Relaxed structures from a DFT study of Ga on Ge's site in free-standing monolayer GeS (puckered)

They can include metastable forms and reference structures, such as a clean host or a free molecule. Learned potentials proposed many of the starting structures, and made any amorphous part.

A slab (GaGe49S50, charge -2, net moment 1 μB), relaxed in r2SCAN+rVV10:
100
Lattice="17.6653 0 0 0 23.0312 0 0 0 19" pbc="T T F"
Ge 0.178 22.873 7.513
Ge 3.618 22.802 7.663
Ge 3.585 18.313 7.812
Ge 17.642 18.316 7.802
S 1.844 21.137 7.771
Ge 7.111 22.94 7.843
Ge 3.55 13.755 7.931
Ge 17.659 13.754 7.945
Ge 7.117 18.317 7.864
Ge 10.63 18.374 7.924
Ge 14.16 18.398 7.934
Ge 7.036 4.547 8.011
Ge 3.468 4.608 8.011
Ge 3.529 9.166 8.023
Ge 7.057 9.151 8.029
Ge 10.565 9.161 8.031
Ge 14.104 9.193 8.046
Ge 17.651 9.189 8.037
Ge 7.086 13.767 7.958
Ge 10.608 13.762 7.973
Ge 14.116 13.754 7.977
S 5.403 21.256 8.047
Ge 10.643 23.003 7.973
Ge 14.219 0.092 8.118
Ge 10.626 4.528 8.082
Ge 14.176 4.472 8.134
Ge 17.569 4.582 8.085
S 1.78 16.741 8.131
S 5.229 2.964 8.202
S 1.688 3.059 8.219
S 5.346 16.715 8.185
S 8.887 16.737 8.221
S 15.874 16.726 8.198
S 8.887 21.366 8.19
S 8.817 2.949 8.311
S 12.34 7.581 8.348
S 1.77 12.167 8.279
S 5.317 12.166 8.281
S 8.844 12.173 8.305
S 12.357 12.154 8.317
S 15.89 12.161 8.3
S 12.403 16.795 8.258
S 12.439 21.438 8.257
S 16.011 21.525 8.297
S 8.812 7.547 8.36
S 1.75 7.586 8.354
S 5.286 7.564 8.357
S 15.875 7.613 8.372
S 12.372 2.921 8.458
S 15.936 2.914 8.626
Ga 1.083 1.098 9.521
S 3.392 0.422 9.944
S 6.969 0.59 10.15
S 0.04 19.046 10.069
S 3.541 19.083 10.095
Ge 1.764 20.729 10.123
S 0.015 14.5 10.233
S 3.543 14.502 10.221
S 7.091 19.042 10.159
S 10.63 19.087 10.219
S 14.204 19.144 10.229
S 10.54 0.58 10.299
S 3.504 5.242 10.34
S 7.022 5.207 10.329
S 0 9.913 10.336
S 3.535 9.907 10.318
S 7.061 9.896 10.329
S 10.579 9.882 10.339
S 7.086 14.492 10.267
S 10.62 14.498 10.281
S 14.138 14.486 10.278
Ge 5.059 2.091 10.428
S 10.573 5.251 10.376
S 14.102 5.339 10.385
S 17.645 5.327 10.399
S 14.115 9.906 10.351
Ge 5.32 20.665 10.385
S 14.143 0.581 10.451
Ge 1.782 16.122 10.466
Ge 5.319 16.101 10.513
Ge 15.909 16.103 10.516
Ge 8.84 20.659 10.499
Ge 12.406 20.717 10.539
Ge 16.028 20.719 10.535
Ge 8.739 2.165 10.584
Ge 1.775 11.517 10.602
Ge 5.305 11.508 10.604
Ge 8.826 11.494 10.631
Ge 12.336 11.495 10.64
Ge 15.89 11.511 10.622
Ge 8.853 16.101 10.552
Ge 12.382 16.101 10.574
Ge 12.35 2.126 10.744
Ge 5.27 6.823 10.659
Ge 8.782 6.82 10.664
Ge 1.769 6.882 10.666
Ge 12.318 6.899 10.66
Ge 15.885 6.929 10.687
Ge 15.776 2.478 11.033
S 0.116 1.513 11.487

A slab (GaGe49S50, charge +1), relaxed in HSE06:
100
Lattice="17.7165 0 0 0 23.2662 0 0 0 19" pbc="T T F"
S 1.772 3.245 8.014
Ge 3.683 4.822 8.044
Ge 17.577 4.822 8.043
Ge 3.587 23.062 8.048
Ge 17.673 23.062 8.048
Ge 7.162 4.682 8.072
Ge 10.63 4.653 8.092
Ge 14.099 4.682 8.072
Ge 7.091 23.181 8.106
Ge 10.63 23.181 8.111
Ge 14.17 23.181 8.107
S 5.344 3.089 8.282
S 15.917 3.089 8.281
Ge 3.551 9.289 8.294
Ge 7.088 9.3 8.303
Ge 10.63 9.314 8.294
Ge 14.172 9.299 8.303
Ge 17.709 9.289 8.294
Ge 0.001 18.462 8.3
Ge 3.542 18.463 8.3
Ge 7.084 18.487 8.302
Ge 10.63 18.504 8.299
Ge 14.176 18.486 8.302
S 8.877 3.025 8.362
S 12.384 3.025 8.362
Ge -0.001 13.873 8.389
Ge 3.545 13.873 8.389
Ge 7.088 13.876 8.388
Ge 10.63 13.876 8.388
Ge 14.172 13.876 8.388
S 1.772 7.657 8.516
S 5.316 7.663 8.549
S 8.862 7.687 8.533
S 12.398 7.687 8.532
S 15.945 7.663 8.549
S 5.323 21.549 8.506
S 15.938 21.548 8.506
S 1.772 21.552 8.495
S 8.848 21.591 8.482
S 12.412 21.591 8.483
S 1.772 12.267 8.691
S 5.317 12.268 8.693
S 8.858 12.269 8.694
S 12.403 12.27 8.694
S 15.944 12.268 8.693
S 1.772 16.878 8.667
S 5.318 16.89 8.671
S 8.86 16.914 8.677
S 12.4 16.913 8.677
S 15.943 16.89 8.671
Ga 1.772 1.923 9.769
S 10.63 0.697 10.382
S 3.583 0.801 10.368
S 7.069 0.756 10.358
S 14.191 0.756 10.358
S 17.677 0.801 10.368
S 0.009 5.232 10.382
S 3.535 5.232 10.383
S 7.102 5.283 10.407
S 10.63 5.296 10.417
S 14.159 5.283 10.406
Ge 5.387 2.463 10.589
Ge 15.874 2.464 10.588
S 0.003 9.899 10.616
S 3.541 9.899 10.616
S 7.085 9.906 10.628
S 10.63 9.914 10.625
S 14.175 9.906 10.628
S 0.004 19.275 10.578
S 3.54 19.275 10.579
S 7.086 19.313 10.574
S 10.63 19.343 10.562
S 14.175 19.312 10.575
Ge 8.879 2.324 10.667
Ge 12.381 2.324 10.667
S -0.001 14.588 10.69
S 3.546 14.588 10.69
S 7.091 14.597 10.687
S 10.63 14.6 10.686
S 14.17 14.597 10.688
Ge 1.772 6.856 10.765
Ge 5.319 6.851 10.808
Ge 8.868 6.894 10.797
Ge 12.393 6.894 10.796
Ge 15.941 6.851 10.807
Ge 1.772 20.871 10.839
Ge 5.307 20.886 10.845
Ge 8.853 20.948 10.812
Ge 12.408 20.948 10.813
Ge 15.954 20.886 10.845
Ge 1.772 11.504 10.971
Ge 5.312 11.506 10.974
Ge 8.858 11.513 10.978
Ge 12.403 11.513 10.978
Ge 15.948 11.506 10.974
Ge 1.772 16.191 10.984
Ge 5.316 16.197 10.985
Ge 8.86 16.207 10.986
Ge 12.401 16.207 10.986
Ge 15.945 16.197 10.985

A slab (GaGe49S50, net moment 1 μB), relaxed in HSE06:
100
Lattice="17.7165 0 0 0 23.2662 0 0 0 19" pbc="T T F"
Ge 3.585 4.621 8.129
Ge 17.675 4.621 8.13
Ge 7.097 4.579 8.163
Ge 10.63 4.583 8.169
Ge 14.163 4.579 8.163
Ge 0.001 9.242 8.229
Ge 3.542 9.242 8.229
Ge 7.084 9.252 8.233
Ge 10.63 9.256 8.229
Ge 14.176 9.252 8.233
Ge 3.563 23.179 8.228
Ge 7.092 23.165 8.194
Ge 10.63 23.163 8.191
Ge 14.168 23.165 8.194
Ge 17.697 23.179 8.228
S 1.772 3.042 8.322
Ge 0.001 13.889 8.271
Ge 3.543 13.889 8.271
Ge 7.085 13.888 8.27
Ge 10.63 13.888 8.271
Ge 14.175 13.888 8.27
Ge 0.002 18.532 8.261
Ge 3.542 18.532 8.261
Ge 7.087 18.525 8.256
Ge 10.63 18.521 8.253
Ge 14.173 18.525 8.256
S 5.322 2.975 8.453
S 8.865 2.971 8.468
S 12.395 2.971 8.468
S 15.938 2.975 8.454
S 1.772 7.627 8.509
S 5.316 7.638 8.516
S 8.859 7.645 8.508
S 12.402 7.645 8.508
S 15.945 7.638 8.516
S 5.322 21.56 8.528
S 8.86 21.56 8.519
S 12.4 21.56 8.519
S 15.939 21.559 8.528
S 1.772 12.282 8.569
S 5.313 12.28 8.569
S 8.857 12.281 8.568
S 12.403 12.281 8.568
S 15.947 12.28 8.569
S 1.772 16.926 8.576
S 5.312 16.926 8.574
S 8.858 16.919 8.571
S 12.403 16.918 8.571
S 15.948 16.926 8.574
S 1.772 21.595 8.551
S 0.004 5.257 10.446
S 3.54 5.257 10.446
S 10.63 0.647 10.473
S 3.587 0.666 10.521
S 7.098 0.66 10.472
S 14.162 0.66 10.472
S 17.673 0.666 10.521
Ga 1.772 2.169 10.505
S 7.09 5.288 10.462
S 10.63 5.296 10.466
S 14.17 5.288 10.462
S 0.003 9.933 10.532
S 3.541 9.933 10.532
S 7.086 9.937 10.537
S 10.63 9.94 10.534
S 14.175 9.937 10.537
S 0 19.269 10.55
S 3.543 19.269 10.55
S 7.09 19.26 10.544
S 10.63 19.262 10.539
S 14.17 19.26 10.544
S 0.001 14.602 10.567
S 3.543 14.602 10.567
S 7.085 14.601 10.566
S 10.63 14.599 10.566
S 14.175 14.601 10.566
Ge 5.342 2.291 10.763
Ge 8.867 2.26 10.766
Ge 12.393 2.26 10.766
Ge 15.918 2.291 10.763
Ge 1.772 6.859 10.786
Ge 5.306 6.871 10.795
Ge 8.857 6.895 10.79
Ge 12.403 6.895 10.791
Ge 15.955 6.871 10.795
Ge 1.772 20.877 10.847
Ge 5.322 20.873 10.832
Ge 8.86 20.873 10.824
Ge 12.4 20.873 10.824
Ge 15.939 20.873 10.832
Ge 1.772 11.537 10.854
Ge 5.311 11.538 10.855
Ge 8.857 11.543 10.856
Ge 12.403 11.542 10.856
Ge 15.949 11.538 10.855
Ge 1.772 16.209 10.871
Ge 5.314 16.209 10.869
Ge 8.858 16.207 10.867
Ge 12.402 16.207 10.867
Ge 15.946 16.209 10.869

A slab (GaGe49S50, net moment 1 μB), relaxed in HSE06:
100
Lattice="17.7165 0 0 0 23.2662 0 0 0 19" pbc="T T F"
Ge 3.585 4.644 8.141
Ge 17.675 4.644 8.14
Ge 7.098 4.601 8.176
Ge 10.63 4.606 8.184
Ge 14.163 4.601 8.176
Ge 0.001 9.261 8.194
Ge 3.543 9.261 8.194
Ge 7.085 9.272 8.2
Ge 10.63 9.275 8.197
Ge 14.176 9.272 8.2
Ge 0.001 13.922 8.224
Ge 3.543 13.922 8.224
Ge 7.085 13.922 8.225
Ge 10.63 13.922 8.226
Ge 14.176 13.922 8.225
Ge 10.63 18.566 8.247
Ge 14.174 18.57 8.25
Ge 7.093 23.203 8.223
Ge 10.63 23.201 8.222
Ge 14.168 23.203 8.223
S 1.772 3.067 8.347
Ge 0.002 18.576 8.253
Ge 3.542 18.576 8.253
Ge 7.087 18.57 8.25
Ge 3.564 23.217 8.254
Ge 17.697 23.217 8.254
S 5.322 3 8.478
S 8.866 2.996 8.496
S 12.395 2.997 8.495
S 15.939 3 8.478
S 1.772 7.649 8.489
S 5.316 7.66 8.497
S 8.859 7.667 8.491
S 12.402 7.667 8.491
S 15.944 7.66 8.497
S 1.772 12.314 8.517
S 5.314 12.313 8.519
S 8.857 12.314 8.52
S 12.403 12.314 8.52
S 15.947 12.313 8.518
S 5.312 16.967 8.549
S 8.858 16.96 8.548
S 12.403 16.96 8.548
S 15.949 16.967 8.549
S 5.322 21.596 8.549
S 8.86 21.597 8.542
S 12.401 21.597 8.542
S 15.939 21.597 8.549
S 1.772 16.967 8.551
S 1.772 21.632 8.57
S 3.587 0.699 10.548
S 7.098 0.691 10.503
S 10.63 0.677 10.506
S 14.163 0.691 10.503
S 17.674 0.699 10.549
Ga 1.772 2.204 10.534
S 0.003 5.3 10.451
S 3.541 5.3 10.451
S 7.09 5.328 10.469
S 10.63 5.336 10.475
S 14.171 5.328 10.469
S 0.003 9.972 10.491
S 3.541 9.972 10.491
S 7.086 9.977 10.498
S 10.63 9.979 10.496
S 14.175 9.977 10.498
S 0.001 14.627 10.523
S 3.543 14.627 10.523
S 7.085 14.627 10.524
S 10.63 14.625 10.525
S 14.176 14.627 10.524
S 0.002 19.291 10.55
S 3.543 19.291 10.55
S 7.09 19.282 10.546
S 10.63 19.283 10.542
S 14.171 19.282 10.546
Ge 5.343 2.324 10.789
Ge 8.867 2.291 10.796
Ge 12.394 2.292 10.796
Ge 15.918 2.324 10.789
Ge 1.772 6.906 10.775
Ge 5.306 6.916 10.785
Ge 8.857 6.939 10.782
Ge 12.404 6.939 10.782
Ge 15.954 6.917 10.785
Ge 1.772 11.578 10.806
Ge 5.311 11.578 10.807
Ge 8.857 11.583 10.81
Ge 12.403 11.583 10.81
Ge 15.95 11.578 10.807
Ge 1.772 16.232 10.839
Ge 5.314 16.232 10.838
Ge 8.858 16.23 10.838
Ge 12.403 16.23 10.837
Ge 15.947 16.232 10.838
Ge 5.321 20.892 10.848
Ge 8.86 20.892 10.841
Ge 12.4 20.892 10.841
Ge 15.939 20.892 10.847
Ge 1.772 20.898 10.86

A slab (GaGe49S50, charge -1), relaxed in HSE06:
100
Lattice="17.7165 0 0 0 23.2662 0 0 0 19" pbc="T T F"
Ge 0.043 4.528 8.043
Ge 3.501 4.528 8.043
Ge 7.032 4.545 8.039
Ge 14.228 4.545 8.039
Ge 10.63 4.579 8.012
Ge 0.005 9.259 8.035
Ge 3.539 9.259 8.035
Ge 7.081 9.261 8.028
Ge 10.63 9.251 8.021
Ge 14.179 9.261 8.028
Ge 0.005 13.934 8.037
Ge 3.538 13.934 8.037
Ge 7.078 13.927 8.023
Ge 10.63 13.927 8.018
Ge 14.182 13.927 8.023
Ge 10.63 18.516 7.973
Ge 0.003 18.608 8.041
Ge 3.541 18.608 8.041
Ge 7.091 18.555 7.999
Ge 14.169 18.555 7.999
Ge 7.098 23.156 7.976
Ge 10.63 23.159 7.965
Ge 14.163 23.157 7.976
Ge 3.56 23.242 8.118
Ge 17.701 23.243 8.119
S 8.853 2.979 8.309
S 12.407 2.979 8.309
S 1.772 7.662 8.341
S 5.315 7.667 8.338
S 8.854 7.655 8.326
S 12.406 7.655 8.326
S 15.945 7.667 8.338
S 1.772 12.325 8.34
S 5.307 12.323 8.33
S 8.854 12.322 8.316
S 12.407 12.322 8.316
S 15.954 12.323 8.33
S 8.854 16.915 8.28
S 12.406 16.915 8.28
S 1.772 16.99 8.336
S 5.303 16.969 8.312
S 15.958 16.969 8.312
S 5.341 21.549 8.262
S 8.875 21.544 8.26
S 12.386 21.544 8.26
S 15.92 21.549 8.261
S 1.772 21.613 8.339
S 5.294 2.938 8.383
S 15.967 2.938 8.383
S 1.772 2.996 8.453
S 7.135 0.584 10.27
S 10.63 0.614 10.255
S 14.125 0.584 10.27
S 3.551 5.346 10.338
S 7.082 5.314 10.319
S 10.63 5.308 10.301
S 14.179 5.314 10.319
S 17.709 5.346 10.338
S 0.001 9.997 10.328
S 3.543 9.997 10.328
S 7.089 10 10.316
S 10.63 9.996 10.307
S 14.171 10 10.316
S 7.081 14.646 10.311
S 10.63 14.634 10.307
S 14.18 14.646 10.311
S 0.002 14.659 10.324
S 3.542 14.659 10.324
S 10.63 19.222 10.26
S 3.555 19.314 10.323
S 7.104 19.25 10.28
S 14.156 19.25 10.28
S 17.705 19.314 10.323
S 3.618 0.514 10.399
S 17.643 0.514 10.399
Ge 8.86 2.206 10.583
Ge 12.4 2.206 10.583
Ge 1.772 6.925 10.644
Ge 5.314 6.926 10.634
Ge 8.853 6.905 10.613
Ge 12.407 6.905 10.613
Ge 15.947 6.926 10.634
Ge 1.772 11.599 10.63
Ge 5.315 11.6 10.62
Ge 8.86 11.602 10.606
Ge 12.4 11.602 10.606
Ge 15.946 11.6 10.62
Ge 1.772 16.274 10.619
Ge 5.317 16.269 10.602
Ge 8.86 16.253 10.581
Ge 12.4 16.253 10.581
Ge 15.944 16.269 10.602
Ge 8.874 20.846 10.557
Ge 12.387 20.846 10.557
Ge 1.772 20.94 10.619
Ge 5.345 20.922 10.563
Ge 15.915 20.922 10.563
Ge 5.307 2.126 10.664
Ge 15.954 2.126 10.664
Ga 1.772 2.311 11.035

A slab (GaGe49S50, charge +1), relaxed in rev-vdW-DF2:
100
Lattice="18.3517 0 0 0 21.881 0 0 0 19" pbc="T T F"
S 1.835 2.912 7.981
Ge 3.783 4.532 8.068
Ge 18.239 4.531 8.07
Ge 7.41 4.433 8.172
Ge 11.011 4.408 8.22
Ge 14.612 4.431 8.173
Ge 3.709 21.841 8.193
Ge 18.313 21.84 8.192
Ge 7.349 0.021 8.267
Ge 11.012 0.001 8.277
Ge 14.674 0.019 8.269
S 5.54 2.809 8.34
S 16.482 2.809 8.341
Ge 3.678 8.797 8.283
Ge 7.338 8.794 8.325
Ge 11.011 8.817 8.322
Ge 14.683 8.796 8.326
Ge 18.344 8.797 8.284
Ge -0.001 17.467 8.343
Ge 3.672 17.467 8.342
Ge 3.675 13.138 8.368
Ge 7.347 13.135 8.385
Ge 11.011 13.123 8.404
Ge 14.675 13.135 8.387
Ge 18.348 13.138 8.369
Ge 7.34 17.501 8.375
Ge 11.011 17.526 8.387
Ge 14.682 17.501 8.378
S 9.194 2.759 8.465
S 12.828 2.758 8.466
S 1.835 7.147 8.46
S 5.494 7.125 8.513
S 16.527 7.126 8.513
S 9.177 7.163 8.513
S 12.845 7.164 8.513
S 1.835 20.264 8.514
S 1.835 11.498 8.594
S 5.513 11.5 8.612
S 9.175 11.479 8.633
S 12.847 11.479 8.634
S 16.509 11.5 8.614
S 1.835 15.842 8.619
S 5.512 15.853 8.632
S 16.511 15.853 8.634
S 5.491 20.257 8.57
S 9.16 20.256 8.567
S 12.863 20.255 8.568
S 16.532 20.255 8.573
S 9.179 15.887 8.659
S 12.843 15.887 8.661
Ga 1.838 2.001 10.026
S 0.066 4.808 10.461
S 3.602 4.806 10.46
S 11.011 0.59 10.623
S 7.305 0.657 10.599
S 14.717 0.655 10.601
S 0.023 0.77 10.583
S 3.649 0.768 10.586
S 7.339 4.925 10.554
S 14.682 4.926 10.555
S 11.011 4.951 10.587
Ge 5.559 2.407 10.724
Ge 16.465 2.406 10.726
S 0.007 9.27 10.658
S 3.664 9.27 10.657
S 7.322 9.254 10.702
S 11.011 9.265 10.709
S 14.7 9.255 10.703
S 0.001 13.661 10.738
S 3.67 13.661 10.737
S 0.016 18.074 10.697
S 3.655 18.075 10.696
S 7.32 18.106 10.731
S 11.011 18.134 10.738
S 14.702 18.106 10.734
Ge 9.187 2.249 10.841
Ge 12.837 2.248 10.842
Ge 1.835 6.501 10.783
Ge 5.468 6.495 10.844
Ge 16.553 6.497 10.844
S 7.344 13.672 10.752
S 11.011 13.668 10.766
S 14.677 13.671 10.753
Ge 9.178 6.585 10.859
Ge 12.843 6.585 10.86
Ge 1.835 10.91 10.944
Ge 1.836 19.712 10.9
Ge 5.487 19.711 10.946
Ge 16.536 19.71 10.949
Ge 9.166 19.766 10.943
Ge 12.856 19.765 10.944
Ge 5.492 10.905 10.962
Ge 9.164 10.896 10.986
Ge 12.858 10.896 10.986
Ge 16.531 10.905 10.964
Ge 1.836 15.296 10.989
Ge 5.502 15.301 10.996
Ge 9.176 15.309 11.018
Ge 12.846 15.309 11.019
Ge 16.52 15.3 10.998

A slab (GaGe49S50, net moment 1 μB), relaxed in rev-vdW-DF2:
100
Lattice="18.3517 0 0 0 21.881 0 0 0 19" pbc="T T F"
Ge 3.703 4.401 8.113
Ge 18.32 4.401 8.113
Ge 3.682 0.015 8.238
Ge 18.34 0.013 8.238
S 1.836 2.791 8.197
Ge 7.356 4.382 8.194
Ge 11.011 4.389 8.222
Ge 14.666 4.381 8.194
Ge 0 8.762 8.231
Ge 3.67 8.762 8.231
Ge 7.349 21.872 8.227
Ge 11.011 21.867 8.236
Ge 14.673 21.871 8.227
Ge 7.338 8.774 8.259
Ge 11.011 8.781 8.262
Ge 14.684 8.774 8.26
Ge -0.001 13.142 8.274
Ge 3.671 13.142 8.273
Ge 7.341 13.139 8.286
Ge 11.011 13.139 8.3
Ge 14.681 13.139 8.287
Ge 0 17.511 8.269
Ge 3.67 17.511 8.268
Ge 7.34 17.51 8.281
Ge 11.011 17.505 8.282
Ge 14.682 17.51 8.282
S 5.521 2.74 8.397
S 16.501 2.74 8.398
S 1.835 7.115 8.442
S 9.185 2.744 8.454
S 12.837 2.743 8.454
S 5.504 7.125 8.464
S 9.176 7.137 8.476
S 12.845 7.138 8.476
S 16.518 7.125 8.464
S 1.835 11.504 8.5
S 5.505 11.5 8.51
S 9.174 11.497 8.527
S 12.848 11.497 8.527
S 16.517 11.5 8.511
S 1.835 15.873 8.513
S 5.504 15.873 8.519
S 9.174 15.867 8.528
S 12.848 15.867 8.529
S 16.518 15.873 8.52
S 5.508 20.24 8.481
S 9.178 20.229 8.491
S 12.844 20.229 8.491
S 16.515 20.239 8.482
S 1.835 20.267 8.48
Ga 1.835 2.183 10.513
S 0.026 4.849 10.5
S 3.644 4.849 10.499
S 3.684 0.61 10.596
S 7.342 0.57 10.574
S 11.011 0.558 10.588
S 14.68 0.57 10.574
S 18.338 0.61 10.596
S 7.336 4.923 10.558
S 11.011 4.937 10.581
S 14.685 4.923 10.558
S 0.006 9.289 10.595
S 3.664 9.289 10.595
S 7.332 9.29 10.624
S 11.011 9.297 10.629
S 14.69 9.29 10.625
S 0.003 13.683 10.634
S 3.668 13.683 10.633
S 7.336 13.683 10.645
S 14.686 13.683 10.646
S 0.004 18.079 10.622
S 3.666 18.08 10.621
S 7.336 18.072 10.636
S 11.011 18.067 10.637
S 14.686 18.072 10.636
S 11.011 13.682 10.658
Ge 5.518 2.237 10.772
Ge 9.178 2.199 10.816
Ge 12.845 2.199 10.816
Ge 16.505 2.237 10.773
Ge 1.835 6.499 10.784
Ge 5.474 6.518 10.807
Ge 16.547 6.519 10.807
Ge 9.169 6.568 10.826
Ge 12.853 6.568 10.826
Ge 1.835 19.725 10.842
Ge 5.502 19.72 10.846
Ge 16.52 19.72 10.847
Ge 1.835 10.928 10.851
Ge 5.494 10.928 10.862
Ge 9.169 10.93 10.88
Ge 12.853 10.93 10.88
Ge 16.528 10.928 10.863
Ge 1.835 15.324 10.871
Ge 5.501 15.323 10.877
Ge 9.172 15.322 10.887
Ge 12.85 15.322 10.887
Ge 16.521 15.323 10.878
Ge 9.175 19.71 10.857
Ge 12.847 19.71 10.857

A slab (GaGe49S50, charge -1), relaxed in rev-vdW-DF2:
100
Lattice="18.3517 0 0 0 21.881 0 0 0 19" pbc="T T F"
Ge 7.29 4.337 8.047
Ge 14.73 4.337 8.045
Ge 11.01 4.374 8.021
Ge 0.009 8.74 8.018
Ge 3.662 8.74 8.02
Ge 11.01 8.746 8.001
Ge 7.33 8.754 8.01
Ge 14.692 8.755 8.007
Ge 0.007 13.148 8.006
Ge 3.664 13.148 8.008
Ge 7.329 13.144 7.992
Ge 14.692 13.144 7.989
Ge 11.011 13.151 7.985
Ge 7.339 17.514 7.989
Ge 11.011 17.466 7.956
Ge 14.683 17.514 7.986
Ge 0.004 17.56 8.031
Ge 3.667 17.561 8.033
Ge 7.352 21.847 7.997
Ge 14.67 21.848 7.993
Ge 11.01 21.856 7.987
Ge 3.673 0.039 8.127
Ge 18.349 0.039 8.124
Ge 0.056 4.288 8.054
Ge 3.616 4.288 8.055
S 9.17 7.116 8.248
S 12.852 7.117 8.246
S 1.835 11.506 8.244
S 5.492 11.503 8.233
S 9.168 11.51 8.216
S 12.853 11.51 8.215
S 16.53 11.503 8.23
S 9.171 15.834 8.187
S 12.851 15.834 8.186
S 1.835 15.907 8.245
S 5.491 15.889 8.224
S 16.531 15.889 8.221
S 5.537 20.208 8.206
S 9.196 20.207 8.211
S 12.825 20.208 8.209
S 16.485 20.209 8.202
S 5.493 2.68 8.32
S 9.171 2.739 8.254
S 12.85 2.739 8.252
S 16.529 2.681 8.317
S 1.835 7.103 8.264
S 5.505 7.124 8.261
S 16.517 7.124 8.258
S 1.835 20.255 8.283
S 1.835 2.706 8.389
S 11.011 0.526 10.345
S 11.011 9.329 10.347
S 7.331 13.693 10.344
S 11.011 13.685 10.338
S 14.691 13.693 10.341
S 7.362 18.024 10.337
S 11.011 17.991 10.314
S 14.66 18.024 10.335
S 7.394 0.486 10.361
S 14.627 0.486 10.358
S 3.681 4.942 10.41
S 7.337 4.929 10.391
S 11.011 4.931 10.373
S 14.685 4.928 10.389
S 18.34 4.942 10.409
S 0.001 9.319 10.372
S 3.668 9.32 10.373
S 7.342 9.332 10.36
S 14.68 9.331 10.357
S 0.004 13.706 10.358
S 3.666 13.706 10.36
S 3.682 18.083 10.387
S 18.339 18.083 10.385
S 3.761 0.397 10.472
S 18.26 0.396 10.47
Ge 9.175 15.334 10.549
Ge 12.848 15.334 10.547
Ge 9.179 2.152 10.6
Ge 12.843 2.153 10.598
Ge 1.835 6.554 10.633
Ge 5.494 6.567 10.623
Ge 9.166 6.562 10.604
Ge 12.856 6.562 10.603
Ge 16.527 6.567 10.621
Ge 1.835 10.955 10.601
Ge 5.502 10.961 10.59
Ge 9.177 10.97 10.572
Ge 12.846 10.97 10.571
Ge 16.519 10.961 10.587
Ge 5.505 15.347 10.577
Ge 16.516 15.347 10.574
Ge 1.835 15.352 10.591
Ge 9.188 19.643 10.566
Ge 12.835 19.642 10.564
Ge 1.834 19.735 10.626
Ge 5.517 19.737 10.572
Ge 16.504 19.738 10.568
Ge 5.501 2.057 10.672
Ge 16.521 2.056 10.669
Ga 1.835 2.225 11.044
